Relaxed point defects in ScGa3S6 (R-3)

Each is one defect in a periodic cell, named by the atoms that it adds and removes. Nearby atoms may have rearranged, and its site needn't be the most stable one. Unless it was free, the lattice is the bulk crystal's, which may come from another functional.

One S vacancy (Ga18S35Sc6, charge +2), loosely relaxed in r2SCAN:
59
Lattice="3.0707 8.8642 -5.9532 -6.1413 7.0914 5.9532 6.1413 7.0914 5.9532" pbc="T T T"
S 3.94 10.652 -4.447
Ga 3.047 8.85 -2.775
S 5.183 12.285 -1.67
S 2.044 7.027 -1.608
S 2.004 10.671 -1.62
Sc -0.008 10.67 0.012
Sc 5.918 10.646 0.161
S 4.127 14.176 1.548
S 1.077 5.278 1.648
S -2.09 7.088 1.634
S 4.024 7.075 1.635
S 1.036 8.94 1.641
S -2.004 10.609 1.618
S 4.035 10.58 1.631
S 0.964 12.445 1.633
S 7.135 12.379 1.572
S -2.022 14.258 1.635
S 7.187 15.902 1.612
S 3.991 17.683 1.727
S 1.156 16 1.788
Ga -0.221 17.741 2.605
Ga 0.007 7.106 2.75
Ga -3.049 12.41 2.775
Ga 3.038 12.404 2.796
Ga 6.154 17.726 2.796
Ga 6.192 14.148 2.948
Ga -0.03 3.555 2.98
Ga 3.037 8.839 3.047
Ga -3.055 8.871 2.98
Ga 0.011 14.193 3.026
Ga 3.253 15.727 3.053
Ga -3.046 5.329 3.201
Ga 3.09 5.323 3.187
Ga 0.005 10.644 3.2
Ga 6.187 10.613 3.238
S -4.161 7.117 4.308
S 5.106 8.775 4.329
S 5.101 12.433 4.307
S -0.928 16.038 4.31
S 5.053 19.442 4.307
S -0.973 5.296 4.385
S 2.015 7.113 4.388
S -1.039 8.814 4.362
S -4.02 10.628 4.359
S 2.097 10.66 4.382
S -1.054 12.453 4.359
S 2.07 14.183 4.385
S 5.182 15.942 4.37
Sc -0.026 7.089 5.883
Sc 3.148 12.417 5.946
Sc 3.04 22.947 5.92
Sc -3.059 12.407 5.959
S 1.06 12.483 7.444
S 1.039 16.056 7.528
S -2.014 10.634 7.572
S 4.086 10.702 7.582
Ga 0.114 10.819 8.662
Ga -0.003 14.243 8.685
S -0.956 12.281 10.266

One Sc vacancy (Ga18S36Sc5, charge -3), relaxed in r2SCAN:
59
Lattice="3.0707 8.8642 -5.9532 -6.1413 7.0914 5.9532 6.1413 7.0914 5.9532" pbc="T T T"
S 4.019 10.658 -4.344
Ga 3.062 8.863 -3.06
Ga 3.121 12.361 -2.975
S 2.056 7.057 -1.602
S 1.989 10.646 -1.614
S -1.032 12.349 -1.624
S 5.129 12.395 -1.564
Sc 3.066 5.342 -0.004
Sc 0.006 10.641 -0.034
S -2.034 7.098 1.535
S 4.101 10.642 1.525
S 1.085 5.289 1.621
S 4.067 7.062 1.617
S 1.063 8.935 1.62
S 0.958 12.398 1.617
S 7.107 12.399 1.614
S -2.017 14.214 1.627
S 4.09 14.258 1.613
S 1.067 15.92 1.609
S 7.165 15.909 1.621
S 4.026 17.733 1.626
S -1.987 10.595 1.651
Ga -0.073 17.735 2.744
Ga 0.036 7.094 2.76
Ga -3.06 12.448 2.769
Ga 3.068 12.417 2.756
Ga 6.16 17.696 2.755
Ga -3.101 8.807 2.969
Ga 3.156 8.878 2.963
Ga -0.084 14.177 2.985
Ga 6.173 14.247 2.98
Ga 3.145 5.319 3.204
Ga -3.084 5.357 3.191
Ga 0.006 10.635 3.191
Ga 6.132 10.608 3.177
Ga 3.04 15.959 3.188
S -0.951 5.321 4.323
S -4.093 7.142 4.325
S 2.006 7.135 4.34
S -1.017 8.794 4.335
S 5.09 8.841 4.32
S -4.035 10.656 4.332
S 2.115 10.656 4.331
S 5.059 12.459 4.298
S 2.01 14.118 4.326
S -0.995 15.991 4.331
S 1.988 17.765 4.325
S -1.027 12.41 4.421
S 5.107 15.955 4.414
Sc 0.001 7.095 5.951
Sc 3.067 12.413 5.981
Sc 0.007 17.71 5.951
S -2.056 10.658 7.514
S 4.105 10.703 7.571
S 1.084 12.409 7.561
S 1.016 15.996 7.552
Ga -0.045 10.694 8.922
Ga 0.009 14.189 9.008
S -0.947 12.394 10.292

One Ga vacancy (Ga17S36Sc6, charge -3), relaxed in r2SCAN:
59
Lattice="3.0707 8.8642 -5.9532 -6.1413 7.0914 5.9532 6.1413 7.0914 5.9532" pbc="T T T"
Sc 3.076 8.862 -5.695
Ga 3.065 12.298 -2.966
S 2.076 6.976 -1.665
S 1.936 10.665 -1.662
S -1.051 12.365 -1.634
S 5.088 12.362 -1.57
Sc 3.001 5.358 -0.07
Sc 0.067 10.675 -0.073
Sc 3.078 15.953 0.02
S 1.032 1.945 1.441
S 7.036 15.899 1.446
S -1.914 14.093 1.452
S 1.064 5.292 1.642
S -2.097 7.088 1.622
S 4.039 7.074 1.621
S 1.04 8.934 1.624
S 4.151 10.594 1.621
S 0.988 12.398 1.647
S 7.099 12.365 1.589
S 4.106 14.234 1.626
S 1.093 15.93 1.609
S 4.048 17.725 1.634
S -1.98 10.606 1.654
Ga -3.07 12.506 2.727
Ga -0.107 17.692 2.738
Ga 6.228 17.675 2.743
Ga 0.014 7.09 2.774
Ga 3.084 12.419 2.773
Ga -3.074 8.865 2.999
Ga 3.098 8.864 2.98
Ga -0.092 14.236 2.991
Ga 6.257 14.225 2.962
Ga 3.052 19.51 2.999
Ga -3.071 5.318 3.207
Ga 3.073 5.297 3.197
Ga 6.154 10.641 3.182
Ga -0.007 10.66 3.18
Ga 3.086 15.958 3.205
S -0.958 5.338 4.344
S 1.995 7.131 4.335
S 5.125 8.797 4.349
S -4.04 10.616 4.339
S 5.058 12.447 4.334
S 2.038 14.122 4.344
S -0.946 16.029 4.276
S -4.149 7.119 4.35
S -1.027 8.814 4.363
S 2.097 10.624 4.368
S -1.041 12.451 4.384
S 5.176 15.934 4.368
S 2.06 17.765 4.373
Sc 3.068 12.417 5.946
Sc 0.01 17.634 5.874
S 4.1 10.713 7.55
S -2.047 10.698 7.614
S 1.065 12.388 7.568
S 1.04 15.99 7.571
Ga -0.004 14.182 8.794
S -0.966 12.445 10.317

One Ga vacancy (Ga17S36Sc6, charge -2, atomic moments summing to 0.7 μB), relaxed in r2SCAN:
59
Lattice="3.0707 8.8642 -5.9532 -6.1413 7.0914 5.9532 6.1413 7.0914 5.9532" pbc="T T T"
Sc 3.076 8.867 -5.747
Ga 3.077 12.311 -2.996
S 2.083 6.963 -1.671
S 1.934 10.665 -1.66
S -1.04 12.367 -1.606
S 5.088 12.358 -1.587
Sc 3.029 5.346 -0.042
Sc 0.043 10.653 -0.046
Sc 3.076 15.953 0.018
S 1.033 1.934 1.432
S -1.93 14.099 1.453
S 7.063 15.899 1.464
S 1.067 5.299 1.632
S -2.098 7.085 1.629
S 4.042 7.078 1.622
S 1.042 8.931 1.629
S -1.989 10.596 1.65
S 4.149 10.6 1.623
S 0.985 12.394 1.631
S 7.103 12.374 1.591
S 4.102 14.236 1.626
S 1.085 15.93 1.609
S 4.051 17.728 1.641
Ga -3.061 12.491 2.725
Ga -0.104 17.702 2.724
Ga 6.218 17.668 2.731
Ga 0.014 7.088 2.775
Ga 3.077 12.418 2.771
Ga -3.075 8.864 3.003
Ga 3.096 8.864 2.986
Ga -0.088 14.227 2.967
Ga 6.239 14.225 2.95
Ga 3.057 19.508 3
Ga -3.068 5.324 3.212
Ga 3.074 5.303 3.2
Ga 6.148 10.638 3.19
Ga -0.001 10.652 3.185
Ga 3.08 15.958 3.203
S -0.955 5.317 4.348
S 1.998 7.131 4.343
S 5.069 12.46 4.339
S 2.021 14.129 4.342
S -0.96 16.043 4.264
S -4.146 7.122 4.36
S -1.029 8.811 4.367
S 5.119 8.8 4.354
S -4.044 10.62 4.35
S 2.103 10.632 4.366
S -1.042 12.451 4.368
S 5.178 15.935 4.362
S 2.057 17.763 4.379
Sc 0.016 17.662 5.902
Sc 3.066 12.42 5.951
S -2.038 10.697 7.606
S 4.095 10.71 7.558
S 1.07 12.387 7.578
S 1.034 15.994 7.574
Ga -0.004 14.182 8.787
S -0.965 12.437 10.319

One interstitial Sc atom (Ga18S36Sc7, charge +3), relaxed in r2SCAN:
61
Lattice="3.0707 8.8642 -5.9532 -6.1413 7.0914 5.9532 6.1413 7.0914 5.9532" pbc="T T T"
S 4.061 10.608 -4.289
Ga 3.143 12.384 -2.934
Ga 3.211 8.876 -2.671
S 2.023 7.088 -1.634
S 2.009 10.662 -1.615
S -1.019 12.362 -1.638
S 5.136 12.369 -1.572
Sc 3.038 5.322 -0.022
Sc -3 15.927 0.028
Sc 2.97 15.902 -0.017
Sc -0.016 10.66 0.067
S 7.162 15.964 1.517
S -2.168 7.099 1.585
S 4.067 7.07 1.604
S 1.003 8.879 1.582
S -2.029 10.615 1.611
S 4.146 10.648 1.584
S 7.119 12.438 1.609
S 4.119 14.274 1.606
S 1.071 15.896 1.643
S 1.075 5.291 1.668
S 0.976 12.368 1.674
S -2.022 14.252 1.655
Ga -0.11 7.081 2.699
Ga 3.071 8.882 2.682
Ga 3.12 12.477 2.712
Ga -3.083 12.429 2.777
Ga 0.039 17.735 2.768
Ga -3.108 8.9 2.985
Ga -0.007 14.16 3.02
Ga 6.134 14.171 3.003
Ga 6.153 17.728 2.969
Ga 3.108 5.278 3.178
Ga -3.136 5.389 3.2
Ga -0.073 10.628 3.205
Ga 6.159 10.687 3.168
Ga 3.039 15.868 3.219
S -1.007 5.295 4.268
S -1.061 8.777 4.309
S 5.063 12.452 4.328
S 5.165 15.976 4.321
S 2.074 17.758 4.297
S 1.999 7.111 4.371
S -4.148 7.163 4.351
S 5.085 8.824 4.378
S 2.086 10.6 4.356
S -4.064 10.655 4.366
S -1.077 12.433 4.371
S 2.019 14.087 4.353
S -0.897 15.946 4.415
Sc 3.059 8.83 5.901
Sc 3.08 12.443 5.944
Sc 0.072 17.753 5.931
S 1.009 8.874 7.449
S 4.106 10.615 7.458
S -2.022 10.694 7.559
S 1.084 12.348 7.557
S 0.993 16.028 7.63
Ga 0.029 14.115 8.692
Ga -0.008 10.67 8.933
S -0.946 12.436 10.293

One interstitial Ga atom (Ga19S36Sc6, charge +3), relaxed in r2SCAN:
61
Lattice="3.0707 8.8642 -5.9532 -6.1413 7.0914 5.9532 6.1413 7.0914 5.9532" pbc="T T T"
S 4.063 10.604 -4.281
Ga 3.135 12.381 -2.945
Ga 3.238 8.889 -2.646
S 2.02 7.102 -1.66
S 2.014 10.663 -1.606
S -1.023 12.365 -1.634
S 5.14 12.365 -1.576
Sc 3.042 5.335 -0.018
Sc -3.026 15.932 0.037
Sc 2.984 15.909 -0.022
Sc -0.026 10.645 0.051
S 7.112 16.016 1.473
S -2.191 7.097 1.591
S 4.07 7.076 1.596
S 0.994 8.877 1.582
S -2.034 10.608 1.623
S 4.147 10.651 1.578
S 7.123 12.436 1.604
S 4.119 14.275 1.591
S 1.086 15.889 1.639
S 1.092 5.317 1.701
S 0.982 12.335 1.705
S -2.021 14.258 1.653
Ga -0.137 7.095 2.686
Ga 3.069 8.882 2.692
Ga 3.141 12.483 2.7
Ga -3.082 12.43 2.772
Ga 0.051 17.738 2.76
Ga 6.156 17.734 2.942
Ga -3.126 8.915 3.008
Ga -0.004 14.147 3.018
Ga 6.144 14.199 2.952
Ga 3.112 5.297 3.209
Ga -3.151 5.395 3.22
Ga -0.057 10.614 3.224
Ga 6.13 10.683 3.202
Ga 3.039 15.845 3.228
S -1.013 5.293 4.259
S -1.067 8.772 4.315
S 5.065 12.472 4.318
S 5.16 15.97 4.32
S 2.081 17.759 4.264
S -4.166 7.169 4.361
S 2.048 7.161 4.412
S 5.003 8.838 4.427
S 2.108 10.528 4.4
S -4.08 10.668 4.383
S -1.08 12.427 4.372
S 2.025 14.064 4.352
S -0.873 15.939 4.42
Ga 3.044 8.83 5.872
Sc 3.102 12.413 5.946
Sc 0.08 17.761 5.935
S 1.08 8.883 7.399
S 4.099 10.562 7.423
S -2.022 10.701 7.549
S 1.093 12.349 7.546
S 0.962 16.033 7.675
Ga 0.019 14.09 8.691
Ga 0.013 10.657 8.883
S -0.932 12.429 10.281

One interstitial Ga atom (Ga19S36Sc6, charge +1), relaxed in r2SCAN:
61
Lattice="3.0707 8.8642 -5.9532 -6.1413 7.0914 5.9532 6.1413 7.0914 5.9532" pbc="T T T"
S 4.034 10.615 -4.3
Ga 3.093 12.397 -2.95
Ga 3.135 8.879 -2.715
S 2.052 7.04 -1.619
S 2.019 10.662 -1.573
S -1.053 12.367 -1.591
S 5.117 12.362 -1.598
Sc 3.046 5.291 -0.018
Sc -3.043 15.934 0.015
Sc 2.997 15.909 0.001
Sc -0.017 10.661 0.054
S 1.061 5.287 1.626
S -2.113 7.099 1.606
S 4.065 7.062 1.567
S 1.005 8.902 1.584
S -2.023 10.61 1.621
S 4.163 10.635 1.571
S 0.963 12.405 1.63
S 7.125 12.418 1.611
S -2.029 14.247 1.625
S 4.114 14.242 1.615
S 1.045 15.912 1.603
S 7.173 15.943 1.587
S 4.073 17.686 1.594
Ga 3.082 8.868 2.725
Ga 3.098 12.442 2.739
Ga -0.047 7.09 2.75
Ga -3.073 12.425 2.772
Ga 0.017 17.731 2.763
Ga -3.09 8.878 2.987
Ga 0 14.186 3.002
Ga 6.144 14.185 3.008
Ga 6.145 17.708 2.96
Ga -3.107 5.331 3.206
Ga 3.081 5.292 3.168
Ga -0.03 10.636 3.199
Ga 6.151 10.667 3.16
Ga 3.083 15.927 3.199
S -0.989 5.305 4.338
S -4.15 7.136 4.341
S 1.992 7.13 4.344
S -1.046 8.805 4.331
S 5.1 8.816 4.325
S 2.121 10.663 4.317
S 5.08 12.451 4.334
S 2.028 14.135 4.348
S 2.012 17.773 4.3
S -4.063 10.628 4.357
S -1.068 12.439 4.353
S 5.161 15.942 4.391
S -0.933 15.956 4.376
Ga 3.069 8.872 5.885
Sc 0.058 17.748 5.938
Sc 3.093 12.468 5.958
S -2.028 10.68 7.546
S 4.086 10.65 7.526
S 1.076 12.354 7.563
S 1.041 16.006 7.57
Ga 0.01 14.147 8.685
Ga -0.002 10.648 8.919
S -0.963 12.43 10.268

One interstitial Ga atom (Ga19S36Sc6, charge +2, atomic moments summing to 0.7 μB), relaxed in r2SCAN:
61
Lattice="3.0707 8.8642 -5.9532 -6.1413 7.0914 5.9532 6.1413 7.0914 5.9532" pbc="T T T"
S 4.051 10.597 -4.27
Ga 3.112 12.385 -2.946
Ga 3.224 8.885 -2.646
S 2.038 7.082 -1.639
S 2.014 10.656 -1.591
S -1.033 12.371 -1.619
S 5.129 12.365 -1.582
Sc 3.042 5.324 -0.016
Sc -0.026 10.65 0.048
Sc -3.046 15.933 0.033
Sc 2.99 15.909 -0.014
S 7.114 15.981 1.492
S 4.113 17.727 1.5
S -2.162 7.094 1.593
S 4.067 7.072 1.59
S 0.994 8.884 1.578
S -2.032 10.612 1.621
S 4.153 10.644 1.577
S 7.131 12.429 1.607
S 4.112 14.255 1.592
S 1.066 15.899 1.625
S 1.078 5.304 1.668
S 0.973 12.359 1.675
S -2.025 14.26 1.652
Ga -0.106 7.091 2.707
Ga 3.067 8.88 2.71
Ga 3.126 12.465 2.723
Ga -3.076 12.43 2.778
Ga 0.044 17.739 2.765
Ga 6.153 17.723 2.939
Ga -3.113 8.905 2.999
Ga 0.005 14.16 3.015
Ga 6.148 14.203 2.958
Ga 3.1 5.298 3.192
Ga -3.141 5.379 3.218
Ga -0.047 10.622 3.213
Ga 6.14 10.674 3.185
Ga 3.06 15.882 3.2
S -1.007 5.301 4.29
S -1.062 8.783 4.316
S 5.073 12.467 4.317
S 2.035 14.093 4.345
S 5.159 15.958 4.342
S 2.053 17.764 4.277
S 2.026 7.149 4.396
S -4.165 7.16 4.357
S 5.05 8.835 4.393
S 2.109 10.577 4.368
S -4.074 10.654 4.378
S -1.074 12.431 4.368
S -0.884 15.938 4.422
Ga 3.054 8.84 5.873
Sc 0.074 17.763 5.941
Sc 3.104 12.425 5.956
S 4.098 10.582 7.442
S -2.027 10.692 7.544
S 1.085 12.357 7.557
S 0.998 16.025 7.629
Ga 0.013 14.119 8.698
Ga 0.01 10.648 8.888
S -0.943 12.426 10.273

S in place of one Sc atom (Ga18S37Sc5, charge +1), loosely relaxed in r2SCAN:
60
Lattice="3.0707 8.8642 -5.9532 -6.1413 7.0914 5.9532 6.1413 7.0914 5.9532" pbc="T T T"
Ga 3.212 8.686 -2.521
S 2.02 10.586 -1.791
S 5.105 12.236 -1.741
S -1.018 12.341 -1.655
S 1.968 7.043 -1.481
Sc 0.017 10.661 -0.036
S 7.116 16.113 1.242
S 0.852 1.865 1.377
S -2.082 7.085 1.513
S 0.985 8.879 1.496
S 0.977 12.405 1.541
S 1.082 5.276 1.597
S 4.093 7.113 1.65
S -1.977 10.594 1.596
S 4.169 14.2 1.604
S 1.057 15.905 1.603
S 3.987 17.731 1.582
S 4.196 10.56 1.727
S 7.126 12.496 1.674
S -2.087 14.319 1.764
Ga -0.029 7.057 2.72
Ga 3.03 12.385 2.75
Ga 6.101 17.818 2.675
Ga 2.89 8.815 2.811
Ga -2.988 12.405 2.802
Ga -0.059 3.58 2.919
Ga -0.03 14.129 2.949
Ga 0.248 17.699 2.901
Ga -3.084 8.769 2.969
Ga 3.096 15.92 3.126
Ga 3.117 5.288 3.186
Ga -3.099 5.378 3.173
Ga -0.042 10.607 3.17
Ga 6.278 10.7 3.208
Ga 6.052 14.004 3.234
S 5.232 15.979 4.211
S -0.979 5.294 4.323
S -4.123 7.126 4.32
S 1.992 7.114 4.287
S -1.023 8.75 4.29
S 2.08 10.609 4.273
S -3.951 10.667 4.339
S 2.048 14.099 4.281
S -1.017 12.408 4.397
S -0.861 15.994 4.4
S 2.079 17.732 4.399
S 5.127 8.825 4.509
S 5.089 12.342 4.464
Sc 0.021 7.063 5.926
Sc -3.026 12.407 6.002
Sc 2.987 12.41 5.959
Sc 0.058 17.778 6.031
S 5.731 7.777 6.226
S -2.042 10.61 7.487
S 4.08 10.748 7.523
S 1.034 12.388 7.53
S 0.977 16.045 7.652
Ga -0.028 10.692 8.912
Ga 0.035 14.091 8.933
S -0.982 12.359 10.28

S in place of one Sc atom (Ga18S37Sc5, charge +3), relaxed in r2SCAN:
60
Lattice="3.0707 8.8642 -5.9532 -6.1413 7.0914 5.9532 6.1413 7.0914 5.9532" pbc="T T T"
Ga 3.277 8.524 -2.447
Ga 3.17 12.324 -2.171
S 2.041 10.418 -1.84
S -0.861 12.256 -1.786
S 1.964 6.988 -1.487
S 5.287 12.339 -1.52
Sc -0.047 10.594 0.016
Sc 3.13 15.959 0.012
S 6.917 16.045 1.142
S 0.827 5.459 1.157
S 0.086 3.565 1.395
S 1.015 8.837 1.471
S 0.995 12.373 1.467
S 1.063 15.926 1.541
S 3.952 17.77 1.543
S -2.139 7.053 1.591
S -1.991 10.565 1.6
S 4.149 14.176 1.553
S 4.087 6.984 1.672
S 4.189 10.495 1.654
S 7.17 12.443 1.665
S -2.09 14.361 1.709
Ga 6.083 17.648 2.639
Ga -0.049 7.09 2.735
Ga 3.05 12.328 2.684
Ga 2.947 8.782 2.826
Ga -2.975 12.397 2.751
Ga 0.001 14.117 2.802
Ga 0.35 17.66 2.96
Ga 3.122 19.511 2.994
Ga -3.095 8.745 3.083
Ga -0.016 10.59 3.149
Ga 6.06 13.996 3.098
Ga 3.102 15.885 3.113
Ga -3.135 5.449 3.185
Ga 3.39 5.317 3.296
Ga 6.239 10.622 3.26
S 1.958 7.019 4.174
S 2.077 10.598 4.242
S 2.01 14.099 4.211
S 5.227 15.92 4.197
S -1.008 5.315 4.346
S -0.993 8.748 4.3
S 5.031 12.349 4.349
S -1.003 12.413 4.326
S -0.799 16.029 4.329
S 5.105 8.692 4.417
S -3.975 10.618 4.371
S 2.145 17.69 4.424
S 2.275 21.146 4.435
S -4.084 7.107 4.458
Sc -2.948 12.369 5.916
Sc 2.946 12.479 5.854
Sc 0.141 17.673 6.128
S 5.549 7.859 6.294
S 4.14 10.676 7.268
S -2.168 10.643 7.61
S 1.091 12.351 7.558
S 1.005 15.958 7.702
Ga 0.113 14.069 9.051

S in place of one Sc atom (Ga18S37Sc5, charge -1), loosely relaxed in r2SCAN:
60
Lattice="3.0707 8.8642 -5.9532 -6.1413 7.0914 5.9532 6.1413 7.0914 5.9532" pbc="T T T"
S 4.25 10.619 -4.113
Ga 3.193 12.357 -2.901
Ga 3.381 8.856 -2.647
S 1.991 10.574 -1.725
S -1.012 12.324 -1.68
S 2.031 7.089 -1.615
S 5.156 12.455 -1.444
Sc 3.039 5.332 0.008
Sc -0.003 10.652 -0.039
Sc 3.074 15.936 -0.014
S 6.814 16.08 1.206
S -2.062 7.088 1.508
S 0.999 8.889 1.518
S 1.071 5.24 1.617
S 4.052 7.045 1.597
S -2.001 10.593 1.603
S 4.151 10.59 1.628
S 0.956 12.389 1.567
S 7.151 12.45 1.648
S 4.137 14.2 1.619
S 1.105 15.882 1.643
S 3.935 17.768 1.579
S -2.03 14.306 1.711
Ga -0.011 7.035 2.723
Ga 3.033 12.375 2.75
Ga 6.097 17.81 2.654
Ga 2.967 8.821 2.814
Ga -2.989 12.45 2.776
Ga 0.151 17.752 2.828
Ga -3.09 8.773 2.985
Ga -0.034 14.14 2.991
Ga 6.1 14.051 3.133
Ga 3.069 15.916 3.145
Ga 3.158 5.299 3.197
Ga -3.055 5.358 3.168
Ga -0.026 10.609 3.163
Ga 6.25 10.677 3.162
S 5.023 8.722 4.247
S 5.189 15.951 4.246
S -0.954 5.284 4.334
S -4.1 7.107 4.317
S 1.965 7.129 4.26
S -1.019 8.76 4.295
S 2.093 10.613 4.283
S 2.059 14.072 4.307
S 2.026 17.742 4.348
S -4.013 10.625 4.363
S -1.038 12.378 4.393
S 5.106 12.355 4.389
S -0.859 15.854 4.573
Sc 3.05 12.37 5.975
Sc 0.047 17.77 5.959
S 5.334 7.957 6.187
S -2.049 10.679 7.505
S 1.064 12.396 7.507
S 4.151 10.738 7.553
S 1 16.031 7.634
Ga -0.043 10.7 8.865
Ga 0.055 14.088 8.913
S -0.92 12.354 10.259

S in place of one Sc atom (Ga18S37Sc5, charge -3), loosely relaxed in r2SCAN:
60
Lattice="3.0707 8.8642 -5.9532 -6.1413 7.0914 5.9532 6.1413 7.0914 5.9532" pbc="T T T"
S 4.061 10.626 -4.261
Ga 3.103 8.837 -2.967
Ga 3.172 12.339 -2.895
S 1.995 10.629 -1.56
S -1.066 12.345 -1.563
S 2.088 6.98 -1.513
S 5.183 12.43 -1.522
Sc -0.007 10.678 -0.003
Sc 3.164 15.938 0.012
S 4.034 10.702 1.343
S -1.99 7.046 1.549
S 4.072 6.982 1.501
S 1.02 8.874 1.538
S 1.093 5.223 1.643
S 0.944 12.398 1.632
S 7.149 12.383 1.646
S 1.11 15.889 1.634
S -1.971 10.588 1.681
S -1.996 14.224 1.665
S 4.119 14.25 1.682
S 4.076 17.703 1.662
S -2.055 3.668 1.778
S 7.14 15.779 1.85
Ga 3.098 8.892 2.592
Ga 3.067 12.378 2.717
Ga 0.068 7.043 2.797
Ga -2.996 12.448 2.805
Ga -0.027 17.695 2.761
Ga 6.161 17.685 2.848
Ga -3.047 8.751 2.927
Ga -0.057 14.163 3.023
Ga 6.342 10.717 3.099
Ga 3.16 5.335 3.204
Ga 0.015 10.618 3.227
Ga 6.144 14.223 3.244
Ga 3.047 15.921 3.208
Ga -3.001 5.306 3.262
S 5.125 8.85 3.88
S -4.083 7.098 4.265
S 2.03 7.166 4.27
S -0.987 8.764 4.349
S 2.168 10.624 4.259
S 5.082 12.38 4.324
S 2.014 17.749 4.341
S -0.893 5.296 4.419
S -3.994 10.545 4.366
S -1.018 12.38 4.439
S 2.027 14.082 4.361
S -0.972 15.958 4.391
S 5.051 15.947 4.538
S 4.613 8.531 5.72
Sc 0.045 17.725 5.927
Sc -3.079 12.309 5.97
Sc 3.075 12.351 5.97
S -2.028 10.587 7.518
S 1.063 12.323 7.49
S 1.096 15.967 7.467
Ga 0.108 14.057 8.791
Ga -0.048 10.662 8.93
S -0.919 12.416 10.246

S in place of one Sc atom (Ga18S37Sc5, charge +4, atomic moments summing to 0.7 μB), relaxed in r2SCAN:
60
Lattice="3.0707 8.8642 -5.9532 -6.1413 7.0914 5.9532 6.1413 7.0914 5.9532" pbc="T T T"
Ga 3.288 8.507 -2.428
Ga 3.156 12.334 -2.124
S 2.022 10.409 -1.863
S -0.878 12.276 -1.742
S 1.969 6.984 -1.457
S 5.285 12.343 -1.517
Sc -0.053 10.599 0.042
Sc 3.149 15.954 0.012
S 0.813 5.431 1.143
S 6.923 16.031 1.078
S 0.065 3.564 1.448
S 0.999 8.811 1.455
S 1.005 12.377 1.462
S 1.068 15.932 1.519
S 4.015 17.766 1.541
S -2.151 7.052 1.596
S -1.997 10.562 1.611
S 4.176 14.178 1.569
S 4.108 6.998 1.673
S 4.207 10.493 1.66
S 7.175 12.464 1.673
S -2.098 14.375 1.709
Ga -0.066 7.077 2.737
Ga 3.051 12.321 2.684
Ga 6.09 17.69 2.698
Ga 2.915 8.782 2.791
Ga -2.965 12.401 2.753
Ga 0.013 14.128 2.782
Ga 0.355 17.648 2.947
Ga 3.125 19.491 3.02
Ga -3.087 8.753 3.089
Ga 3.123 15.873 3.105
Ga -3.143 5.451 3.193
Ga -0.028 10.592 3.166
Ga 6.277 10.656 3.211
Ga 6.059 13.968 3.167
Ga 3.387 5.312 3.31
S 1.956 7.015 4.158
S 2.074 10.591 4.231
S 2.014 14.105 4.203
S 5.249 15.93 4.194
S -0.992 8.745 4.308
S -0.999 12.429 4.318
S -0.788 16.031 4.327
S -1.024 5.327 4.369
S -4.133 7.117 4.431
S 5.055 8.729 4.434
S -3.977 10.617 4.377
S 5.029 12.317 4.369
S 2.156 17.683 4.412
S 2.283 21.167 4.425
Sc 2.933 12.484 5.842
Sc -2.927 12.353 5.918
Sc 0.15 17.684 6.106
S 5.504 7.857 6.223
S 4.114 10.694 7.304
S 1.088 12.314 7.546
S -2.14 10.64 7.622
S 1.004 15.967 7.698
Ga 0.116 14.033 8.948

S in place of one Sc atom (Ga18S37Sc5, charge -2, atomic moments summing to 0.7 μB), loosely relaxed in r2SCAN:
60
Lattice="3.0707 8.8642 -5.9532 -6.1413 7.0914 5.9532 6.1413 7.0914 5.9532" pbc="T T T"
S 4.083 10.628 -4.271
Ga 3.13 8.839 -2.977
Ga 3.181 12.333 -2.903
S 2.091 6.998 -1.568
S 2.013 10.621 -1.567
S -1.047 12.333 -1.574
S 5.169 12.417 -1.517
Sc 0.006 10.659 0.005
Sc 3.149 15.934 0.01
S 4.099 7.009 1.543
S -2.026 7.063 1.549
S 4.104 10.652 1.452
S 1.101 5.234 1.631
S 1.025 8.869 1.555
S 0.965 12.386 1.609
S 7.165 12.389 1.613
S -1.98 14.223 1.64
S 1.116 15.885 1.616
S 4.081 17.694 1.649
S -1.983 10.572 1.672
S 4.129 14.227 1.656
S -2.046 3.668 1.758
S 7.184 15.822 1.76
Ga 3.063 8.861 2.71
Ga 3.067 12.375 2.731
Ga 0.045 7.033 2.777
Ga -2.983 12.456 2.783
Ga -0.01 17.691 2.752
Ga 6.152 17.663 2.878
Ga -3.069 8.765 2.977
Ga -0.047 14.154 2.989
Ga 3.033 19.498 2.98
Ga 6.31 10.726 3.084
Ga 6.16 14.18 3.127
Ga 3.164 5.299 3.188
Ga 0.004 10.618 3.216
Ga 3.063 15.917 3.19
Ga -3.035 5.33 3.262
S 5.079 8.841 4.017
S -4.12 7.098 4.292
S 2.038 7.137 4.281
S -0.99 8.759 4.338
S 2.146 10.635 4.274
S 5.101 12.386 4.326
S 2.033 14.088 4.345
S 2.018 17.734 4.338
S -0.903 5.304 4.382
S -4.019 10.57 4.372
S -1.017 12.385 4.423
S -0.959 15.943 4.376
S 5.109 15.937 4.464
S 4.49 8.766 5.89
Sc 0.029 17.709 5.906
Sc -3.066 12.349 5.957
Sc 3.085 12.388 5.965
S -2.021 10.605 7.517
S 1.084 12.299 7.491
S 1.024 15.971 7.553
Ga 0.106 13.998 8.778
S -0.915 12.399 10.249
